Relaxed crystal structures

LiAuSe4 (P21/m), relaxed in r2SCAN+rVV10:
{"group": "P2_1/m", "cell": {"a": 4.353, "b": 7.579, "c": 8.485, "beta": 96.64}, "sites": [["Li", "2e", 0.4983, 0.25, 0.3352], ["Au", "2a", 0, 0, 0], ["Se", "2e", 0.5885, 0.25, 0.6461], ["Se", "2e", 0.6598, 0.25, 0.0544], ["Se", "4f", 0.0803, 0.504, 0.2952]]}

Cs3AuSe2 (R-3c), relaxed in r2SCAN+rVV10:
{"group": "R-3c", "cell": {"a": 9.744, "c": 18.888}, "sites": [["Cs", "18e", 0.2891, 0, 0.25], ["Au", "6b", 0, 0, 0], ["Se", "12c", 0, 0, 0.1287]]}

Cs3AuSe (R3c), relaxed in r2SCAN+rVV10:
{"group": "R3c", "cell": {"a": 9.146, "c": 21.73}, "sites": [["Se", "6a", 0, 0, 0], ["Au", "6a", 0, 0, 0.2768], ["Cs", "18b", 0.0471, 0.3763, 0.0557]]}

Cs5AuSe2 (P4/nmm), relaxed in r2SCAN+rVV10:
{"group": "P4/nmm", "origin": 1, "cell": {"a": 5.885, "c": 21.105}, "sites": [["Au", "2c", 0, 0.5, 0.994], ["Cs", "4f", 0, 0, 0.1012], ["Se", "2c", 0, 0.5, 0.2023], ["Cs", "4f", 0, 0, 0.3017], ["Se", "2c", 0, 0.5, 0.5992], ["Cs", "2b", 0, 0, 0.5]]}

Cs3AuSe (P4/nmm), relaxed in r2SCAN+rVV10:
{"group": "P4/nmm", "origin": 1, "cell": {"a": 5.886, "c": 25.351}, "sites": [["Cs", "2a", 0, 0, 0], ["Au", "2c", 0, 0.5, 0.0801], ["Au", "2c", 0, 0.5, 0.9138], ["Cs", "4f", 0, 0, 0.1675], ["Se", "2c", 0, 0.5, 0.2523], ["Cs", "4f", 0, 0, 0.335], ["Se", "2c", 0, 0.5, 0.5825], ["Cs", "2b", 0, 0, 0.5]]}

Cs5AuSe3 (Cccm), relaxed in r2SCAN+rVV10:
{"group": "Cccm", "cell": {"a": 7.928, "b": 22.54, "c": 9.091}, "sites": [["Au", "4c", 0, 0, 0], ["Cs", "4b", 0, 0.5, 0.25], ["Cs", "8h", 0, 0.1489, 0.25], ["Cs", "8h", 0, 0.3326, 0.25], ["Se", "8l", 0.2372, 0.0711, 0], ["Se", "4f", 0.25, 0.75, 0]]}

Cs5AuSe2 (P4/nmm), relaxed in r2SCAN:
{"group": "P4/nmm", "origin": 1, "cell": {"a": 5.969, "c": 21.349}, "sites": [["Au", "2c", 0, 0.5, 0.9925], ["Cs", "4f", 0, 0, 0.1019], ["Se", "2c", 0, 0.5, 0.2033], ["Cs", "4f", 0, 0, 0.3023], ["Se", "2c", 0, 0.5, 0.5989], ["Cs", "2b", 0, 0, 0.5]]}

Cs3AuSe2 (R-3c), relaxed in PBEsol:
{"group": "R-3c", "cell": {"a": 9.713, "c": 18.8}, "sites": [["Cs", "18e", 0.2893, 0, 0.25], ["Au", "6b", 0, 0, 0], ["Se", "12c", 0, 0, 0.1288]]}
